Relaxed structures from a DFT study of the etch step (*Ge)(*Si)(*SiCl)SiCl + HCl(g) → (*Si)(*SiCl)SiCl2 + *GeH (HCl breaking the Si-Ge back bond; Ge in place of one of the site's Si neighbours) on Si(100)-(2×1), with one Cl on each dimer atom

They can include metastable forms, forms that only their symmetry keeps from distorting, and reference structures, such as a clean host or a free molecule. Many lattices were held, and may come from another functional. Learned potentials proposed many of the starting structures, and made any amorphous part.

A slab (9 Cl, 1 Ge, 17 H and 55 Si atoms), relaxed in r2SCAN+rVV10 with the first 32 atoms held:
82
Lattice="10.8715 0 0 0 10.8715 0 0 0 27.5" pbc="T T F"
H 0.805 0.805 6.004
H 6.24 0.804 6
H 1.913 1.913 6.004
H 7.35 1.914 6
H 3.523 3.523 6.004
H 8.958 3.522 6
H 4.63 4.63 6.004
H 10.068 4.632 6
H 0.804 6.24 6
H 6.241 6.241 6.004
H 1.914 7.35 6
H 7.348 7.348 6.004
H 3.522 8.958 6
H 8.959 8.959 6.004
H 4.632 10.068 6
H 10.066 10.066 6.004
Si 0 0 6.927
Si 5.436 0 6.927
Si 2.718 2.718 6.927
Si 8.154 2.718 6.927
Si 0 5.436 6.927
Si 5.436 5.436 6.927
Si 2.718 8.154 6.927
Si 8.154 8.154 6.927
Si 4.077 1.359 8.286
Si 9.513 1.359 8.286
Si 1.359 4.077 8.286
Si 6.795 4.077 8.286
Si 4.077 6.795 8.286
Si 9.513 6.795 8.286
Si 1.359 9.513 8.286
Si 6.795 9.513 8.286
Si 8.138 0.014 9.641
Si 5.452 2.702 9.639
Si 10.85 2.749 9.641
Si 8.181 5.415 9.641
Si 2.687 5.457 9.643
Si 0.022 8.126 9.641
Si 5.422 8.169 9.64
Si 2.735 10.854 9.639
Si 1.359 1.373 10.918
Si 4.065 4.078 10.921
Si 6.809 6.794 10.925
Si 9.512 9.496 10.924
Si 6.805 1.369 11.056
Si 9.531 4.1 11.082
Si 1.338 6.779 11.084
Si 4.067 9.499 11.057
Si 0.004 -0.001 12.22
Si 5.435 5.435 12.226
Si 2.705 2.732 12.255
Si 8.176 8.13 12.272
Si 8.171 2.738 12.446
Si 5.435 10.869 12.415
Si 10.849 5.461 12.536
Si 2.705 8.132 12.454
Si 9.576 1.297 13.687
Si 4.027 1.409 13.662
Si 6.747 4.15 13.693
Si 4.139 6.723 13.705
Si 6.842 9.461 13.667
Si 1.288 9.562 13.691
Si 9.435 6.868 13.845
Ge 1.429 4.036 13.855
Si 2.276 0.445 14.889
Si 0.528 2.089 14.937
Si 4.995 3.156 14.885
Si 5.899 7.705 14.894
Si 8.599 10.411 14.884
Si 3.362 4.911 14.995
Si 7.555 5.962 14.967
Si 10.339 8.757 14.95
Cl 0.023 5.585 16.636
Cl 8.056 0.037 16.804
Cl 5.498 2.553 16.784
H 10.772 4.306 16.84
Cl 5.403 8.279 16.804
Cl 2.829 10.845 16.811
Cl 10.843 8.656 16.945
Cl 0.037 2.243 16.964
Cl 3.271 5.363 16.996
Cl 7.65 5.446 16.956

A slab (9 Cl, 1 Ge, 17 H and 55 Si atoms), relaxed in r2SCAN+rVV10 with the first 32 atoms held:
82
Lattice="10.8715 0 0 0 10.8715 0 0 0 27.5" pbc="T T F"
H 0.805 0.805 6.004
H 6.24 0.804 6
H 1.913 1.913 6.004
H 7.35 1.914 6
H 3.523 3.523 6.004
H 8.958 3.522 6
H 4.63 4.63 6.004
H 10.068 4.632 6
H 0.804 6.24 6
H 6.241 6.241 6.004
H 1.914 7.35 6
H 7.348 7.348 6.004
H 3.522 8.958 6
H 8.959 8.959 6.004
H 4.632 10.068 6
H 10.066 10.066 6.004
Si 0 0 6.927
Si 5.436 0 6.927
Si 2.718 2.718 6.927
Si 8.154 2.718 6.927
Si 0 5.436 6.927
Si 5.436 5.436 6.927
Si 2.718 8.154 6.927
Si 8.154 8.154 6.927
Si 4.077 1.359 8.286
Si 9.513 1.359 8.286
Si 1.359 4.077 8.286
Si 6.795 4.077 8.286
Si 4.077 6.795 8.286
Si 9.513 6.795 8.286
Si 1.359 9.513 8.286
Si 6.795 9.513 8.286
Si 8.131 0.023 9.641
Si 5.459 2.696 9.641
Si 10.85 2.74 9.641
Si 8.173 5.415 9.639
Si 2.696 5.457 9.641
Si 0.021 8.134 9.639
Si 5.413 8.176 9.641
Si 2.739 10.848 9.641
Si 1.36 1.358 10.918
Si 4.077 4.075 10.918
Si 6.793 6.794 10.918
Si 9.513 9.515 10.918
Si 6.795 1.359 11.076
Si 9.508 4.076 11.07
Si 1.359 6.798 11.069
Si 4.077 9.512 11.077
Si 0.001 0.001 12.24
Si 2.726 2.71 12.233
Si 5.435 5.434 12.24
Si 8.147 8.16 12.236
Si 5.434 0.002 12.474
Si 8.157 2.717 12.472
Si 10.852 5.454 12.452
Si 2.718 8.149 12.471
Si 9.576 1.287 13.724
Si 4.009 1.425 13.72
Ge 1.41 4.023 13.747
Si 6.73 4.139 13.717
Si 4.147 6.73 13.723
Si 9.438 6.866 13.713
Si 6.857 9.448 13.721
Si 1.295 9.575 13.717
Si 2.219 0.492 14.937
Si 4.941 3.216 14.938
Si 7.647 5.939 14.924
Si 5.941 7.652 14.931
Si 10.364 8.658 14.922
Si 8.652 10.365 14.932
Si 0.491 2.181 14.963
Si 3.251 4.944 14.961
Cl 0.01 2.672 16.898
Cl 5.443 2.702 16.863
Cl 2.76 5.427 16.897
Cl 8.149 5.434 16.859
Cl 5.447 8.139 16.866
Cl 10.868 8.163 16.861
Cl 2.739 10.858 16.861
Cl 8.169 10.859 16.868
H 10.64 5.776 18.233
Cl 10.866 5.391 19.434

A slab (9 Cl, 1 Ge, 17 H and 55 Si atoms), relaxed in r2SCAN+rVV10 with the first 32 atoms held:
82
Lattice="10.8715 0 0 0 10.8715 0 0 0 27.5" pbc="T T F"
H 0.805 0.805 6.004
H 6.24 0.804 6
H 1.913 1.913 6.004
H 7.35 1.914 6
H 3.523 3.523 6.004
H 8.958 3.522 6
H 4.63 4.63 6.004
H 10.068 4.632 6
H 0.804 6.24 6
H 6.241 6.241 6.004
H 1.914 7.35 6
H 7.348 7.348 6.004
H 3.522 8.958 6
H 8.959 8.959 6.004
H 4.632 10.068 6
H 10.066 10.066 6.004
Si 0 0 6.927
Si 5.436 0 6.927
Si 2.718 2.718 6.927
Si 8.154 2.718 6.927
Si 0 5.436 6.927
Si 5.436 5.436 6.927
Si 2.718 8.154 6.927
Si 8.154 8.154 6.927
Si 4.077 1.359 8.286
Si 9.513 1.359 8.286
Si 1.359 4.077 8.286
Si 6.795 4.077 8.286
Si 4.077 6.795 8.286
Si 9.513 6.795 8.286
Si 1.359 9.513 8.286
Si 6.795 9.513 8.286
Si 8.131 0.023 9.641
Si 5.459 2.696 9.641
Si 10.851 2.739 9.641
Si 8.173 5.414 9.639
Si 2.697 5.456 9.641
Si 0.022 8.134 9.639
Si 5.413 8.176 9.641
Si 2.741 10.848 9.641
Si 1.362 1.358 10.919
Si 4.078 4.076 10.919
Si 6.793 6.794 10.918
Si 9.513 9.514 10.917
Si 6.796 1.359 11.077
Si 9.51 4.076 11.07
Si 1.36 6.798 11.069
Si 4.078 9.512 11.077
Si 0.003 -0.001 12.239
Si 2.727 2.709 12.235
Si 5.437 5.433 12.241
Si 8.148 8.159 12.234
Si 5.437 0 12.474
Si 8.159 2.716 12.472
Si 10.853 5.454 12.452
Si 2.72 8.149 12.471
Si 9.577 1.284 13.723
Si 4.012 1.424 13.721
Ge 1.412 4.026 13.749
Si 6.733 4.14 13.718
Si 4.15 6.731 13.724
Si 9.439 6.866 13.71
Si 6.861 9.447 13.72
Si 1.296 9.574 13.715
Si 2.22 0.491 14.934
Si 4.945 3.215 14.936
Si 7.653 5.937 14.928
Si 5.946 7.65 14.931
Si 10.372 8.652 14.925
Si 8.659 10.359 14.932
Si 0.493 2.18 14.958
Si 3.257 4.943 14.961
Cl 0.012 8.126 16.847
Cl 0.003 2.659 16.897
Cl 5.448 2.703 16.864
Cl 2.777 5.423 16.901
Cl 8.169 5.44 16.855
Cl 5.455 8.145 16.867
Cl 2.731 10.856 16.862
Cl 8.168 10.854 16.869
Cl 0.016 5.231 19.396
H 10.426 6.069 20.245

A slab (9 Cl, 1 Ge, 17 H and 55 Si atoms), relaxed in r2SCAN+rVV10 with the first 32 atoms held:
82
Lattice="10.8715 0 0 0 10.8715 0 0 0 27.5" pbc="T T F"
H 0.805 0.805 6.004
H 6.24 0.804 6
H 1.913 1.913 6.004
H 7.35 1.914 6
H 3.523 3.523 6.004
H 8.958 3.522 6
H 4.63 4.63 6.004
H 10.068 4.632 6
H 0.804 6.24 6
H 6.241 6.241 6.004
H 1.914 7.35 6
H 7.348 7.348 6.004
H 3.522 8.958 6
H 8.959 8.959 6.004
H 4.632 10.068 6
H 10.066 10.066 6.004
Si 0 0 6.927
Si 5.436 0 6.927
Si 2.718 2.718 6.927
Si 8.154 2.718 6.927
Si 0 5.436 6.927
Si 5.436 5.436 6.927
Si 2.718 8.154 6.927
Si 8.154 8.154 6.927
Si 4.077 1.359 8.286
Si 9.513 1.359 8.286
Si 1.359 4.077 8.286
Si 6.795 4.077 8.286
Si 4.077 6.795 8.286
Si 9.513 6.795 8.286
Si 1.359 9.513 8.286
Si 6.795 9.513 8.286
Si 8.131 0.023 9.641
Si 5.459 2.696 9.641
Si 10.851 2.74 9.641
Si 8.173 5.415 9.639
Si 2.696 5.457 9.641
Si 0.021 8.134 9.639
Si 5.413 8.176 9.641
Si 2.739 10.848 9.641
Si 1.36 1.359 10.919
Si 4.078 4.076 10.919
Si 6.793 6.795 10.918
Si 9.513 9.515 10.918
Si 6.795 1.359 11.077
Si 9.509 4.077 11.07
Si 1.36 6.798 11.07
Si 4.077 9.512 11.077
Si 0.002 0.001 12.241
Si 2.727 2.71 12.235
Si 5.436 5.434 12.241
Si 8.148 8.16 12.235
Si 5.434 0.001 12.474
Si 8.157 2.717 12.471
Si 10.853 5.455 12.452
Si 2.719 8.149 12.472
Si 9.575 1.287 13.723
Si 4.011 1.425 13.722
Ge 1.411 4.024 13.748
Si 6.732 4.14 13.718
Si 4.15 6.731 13.724
Si 9.439 6.867 13.711
Si 6.858 9.447 13.72
Si 1.296 9.576 13.718
Si 2.219 0.493 14.938
Si 4.945 3.216 14.938
Si 7.651 5.939 14.926
Si 5.944 7.652 14.934
Si 10.366 8.658 14.923
Si 8.653 10.364 14.931
Si 0.491 2.181 14.96
Si 3.255 4.943 14.96
Cl 0.011 2.67 16.898
Cl 5.455 2.704 16.863
Cl 2.771 5.427 16.9
Cl 8.167 5.441 16.857
Cl 5.452 8.142 16.869
Cl 10.863 8.165 16.863
Cl 2.732 10.864 16.865
Cl 8.165 10.855 16.866
H 10.845 5.623 18.188
Cl 10.87 5.408 19.449

A slab (9 Cl, 1 Ge, 17 H and 55 Si atoms), relaxed in r2SCAN+rVV10 with the first 32 atoms held:
82
Lattice="10.8715 0 0 0 10.8715 0 0 0 27.5" pbc="T T F"
H 0.805 0.805 6.004
H 6.24 0.804 6
H 1.913 1.913 6.004
H 7.35 1.914 6
H 3.523 3.523 6.004
H 8.958 3.522 6
H 4.63 4.63 6.004
H 10.068 4.632 6
H 0.804 6.24 6
H 6.241 6.241 6.004
H 7.348 7.348 6.004
H 1.914 7.35 6
H 3.522 8.958 6
H 8.959 8.959 6.004
H 4.632 10.068 6
H 10.066 10.066 6.004
Si 0 0 6.927
Si 5.436 0 6.927
Si 2.718 2.718 6.927
Si 8.154 2.718 6.927
Si 0 5.436 6.927
Si 5.436 5.436 6.927
Si 2.718 8.154 6.927
Si 8.154 8.154 6.927
Si 4.077 1.359 8.286
Si 9.513 1.359 8.286
Si 1.359 4.077 8.286
Si 6.795 4.077 8.286
Si 4.077 6.795 8.286
Si 9.513 6.795 8.286
Si 1.359 9.513 8.286
Si 6.795 9.513 8.286
Si 8.131 0.031 9.64
Si 5.457 2.711 9.647
Si 10.847 2.738 9.63
Si 8.142 5.428 9.635
Si 2.705 5.457 9.646
Si 0.041 8.13 9.638
Si 2.753 10.819 9.643
Si 5.415 8.169 9.651
Si 1.358 1.332 10.88
Si 4.088 4.096 10.947
Si 9.528 9.518 10.892
Si 9.469 4.072 11.027
Si 6.768 6.788 10.958
Si 6.79 1.373 11.079
Si 1.38 6.797 11.084
Si 4.085 9.48 11.114
Si 2.715 2.682 12.179
Si 8.165 8.181 12.206
Si 0.016 10.864 12.224
Si 5.425 5.435 12.341
Si 10.792 5.461 12.375
Si 5.435 0.017 12.475
Si 8.154 2.732 12.481
Si 2.752 8.096 12.56
Ge 1.307 3.97 13.589
Si 9.604 1.302 13.698
Si 3.987 1.446 13.705
Si 9.447 6.888 13.677
Si 6.931 9.512 13.68
Si 1.32 9.584 13.71
Si 6.764 4.157 13.789
Si 4.227 6.733 13.923
H 2.383 4.917 14.165
Si 2.214 0.51 14.94
Si 10.403 8.657 14.898
Si 8.722 10.38 14.924
Si 0.491 2.194 14.96
Si 5.027 3.106 15.007
Si 7.717 5.989 14.975
Si 6.053 7.788 14.963
Si 3.88 5.113 15.704
Cl 5.748 2.142 16.68
Cl 5.521 8.685 16.743
Cl 2.109 5.171 16.753
Cl 8.519 5.465 16.798
Cl 0.05 8.189 16.832
Cl 2.666 0.039 16.888
Cl 10.784 2.583 16.888
Cl 8.358 10.785 16.904
Cl 5.208 5.5 17.252
